Relaxed structures from a DFT study of SiH4 adsorbed on Si(111), with one H on each top Si atom

They can include metastable forms and reference structures, such as a clean host or a free molecule. Learned potentials proposed many of the starting structures, and made any amorphous part.

A slab (H22Si55), relaxed in r2SCAN+rVV10 with the first 27 atoms held:
77
Lattice="11.531 0 0 -5.7655 9.9862 0 0 0 27" pbc="T T F"
H 1.922 1.11 5
H 5.766 1.11 5
H 9.609 1.11 5
H 0 4.438 5
H 3.844 4.438 5
H 7.687 4.438 5
H -1.922 7.767 5
H 1.922 7.767 5
H 5.766 7.767 5
Si 1.922 1.11 6.496
Si 5.766 1.11 6.496
Si 9.609 1.11 6.496
Si 0 4.438 6.496
Si 3.844 4.438 6.496
Si 7.687 4.438 6.496
Si -1.922 7.767 6.496
Si 1.922 7.767 6.496
Si 5.766 7.767 6.496
Si 0 0 7.28
Si 3.844 0 7.28
Si 7.687 0 7.28
Si -1.922 3.329 7.28
Si 1.922 3.329 7.28
Si 5.766 3.329 7.28
Si -3.844 6.657 7.28
Si 0 6.657 7.28
Si 3.844 6.657 7.28
Si 0 0 9.629
Si 7.688 -0.001 9.629
Si -1.921 3.328 9.629
Si 1.922 3.329 9.629
Si 5.767 3.33 9.63
Si 0.001 6.657 9.629
Si 3.845 6.657 9.631
Si 7.686 6.656 9.63
Si -1.921 9.985 9.627
Si 0.001 2.219 10.416
Si 3.845 2.217 10.41
Si 7.688 2.218 10.415
Si -1.921 5.547 10.415
Si 1.923 5.548 10.416
Si 5.766 5.548 10.427
Si -3.842 8.876 10.412
Si 0.001 8.876 10.414
Si 3.844 8.876 10.417
Si 0.001 2.218 12.768
Si 3.845 2.214 12.759
Si 7.689 2.218 12.766
Si -1.92 5.547 12.766
Si 1.922 5.548 12.768
Si 5.768 5.547 12.784
Si -3.84 8.877 12.761
Si 0.001 8.876 12.765
Si 3.845 8.876 12.769
Si 1.925 1.108 13.526
Si 5.767 1.109 13.527
Si 9.611 1.109 13.53
Si 0.001 4.437 13.53
Si 3.841 4.43 13.524
Si 7.694 4.434 13.533
Si -1.92 7.766 13.527
Si 1.922 7.767 13.53
Si 5.771 7.773 13.53
H 1.929 1.107 15.022
H 5.764 1.111 15.023
H 9.61 1.109 15.026
H 0.002 4.438 15.026
H 3.82 4.397 15.019
H 7.711 4.425 15.028
H -1.922 7.767 15.023
H 1.912 7.773 15.025
H 5.786 7.801 15.024
H 5.844 5.466 16.648
H 3.755 6.688 16.674
Si 4.665 5.83 17.469
H 3.949 4.599 17.879
H 5.112 6.569 18.674

A slab (H22Si55), relaxed in r2SCAN+rVV10 with the first 27 atoms held:
77
Lattice="11.531 0 0 -5.7655 9.9862 0 0 0 27" pbc="T T F"
H 1.922 1.11 5
H 5.766 1.11 5
H 9.609 1.11 5
H 0 4.438 5
H 3.844 4.438 5
H 7.687 4.438 5
H -1.922 7.767 5
H 1.922 7.767 5
H 5.766 7.767 5
Si 1.922 1.11 6.496
Si 5.766 1.11 6.496
Si 9.609 1.11 6.496
Si 0 4.438 6.496
Si 3.844 4.438 6.496
Si 7.687 4.438 6.496
Si -1.922 7.767 6.496
Si 1.922 7.767 6.496
Si 5.766 7.767 6.496
Si 0 0 7.28
Si 3.844 0 7.28
Si 7.687 0 7.28
Si -1.922 3.329 7.28
Si 1.922 3.329 7.28
Si 5.766 3.329 7.28
Si -3.844 6.657 7.28
Si 0 6.657 7.28
Si 3.844 6.657 7.28
Si 0 0 9.629
Si 3.844 -0.001 9.629
Si 7.688 0 9.629
Si -1.922 3.328 9.629
Si 1.922 3.328 9.629
Si 5.766 3.329 9.63
Si 0 6.658 9.627
Si 3.846 6.657 9.63
Si 7.686 6.657 9.63
Si 0.001 2.219 10.416
Si 3.845 2.218 10.416
Si 7.688 2.219 10.418
Si -1.921 5.548 10.412
Si 1.922 5.548 10.411
Si 5.766 5.547 10.423
Si -3.843 8.876 10.416
Si 0.001 8.876 10.414
Si 3.845 8.876 10.416
Si 0.001 2.218 12.768
Si 3.845 2.216 12.767
Si 7.689 2.219 12.77
Si -1.919 5.549 12.762
Si 1.92 5.549 12.76
Si 5.767 5.547 12.779
Si -3.842 8.876 12.767
Si 0.002 8.875 12.764
Si 3.845 8.876 12.767
Si 1.923 1.108 13.53
Si 5.767 1.106 13.529
Si 9.611 1.109 13.53
Si 0.002 4.438 13.527
Si 3.838 4.437 13.523
Si 7.695 4.438 13.531
Si -1.919 7.766 13.527
Si 1.923 7.766 13.527
Si 5.767 7.769 13.533
H 1.925 1.109 15.026
H 5.766 1.092 15.024
H 9.612 1.108 15.026
H 0.003 4.442 15.022
H 3.806 4.437 15.017
H 7.72 4.442 15.025
H -1.918 7.764 15.023
H 1.923 7.762 15.023
H 5.768 7.781 15.028
H 5.815 3.199 16.658
H 5.605 5.605 16.813
Si 5.37 4.322 17.517
H 3.925 4.175 17.809
H 6.138 4.308 18.785
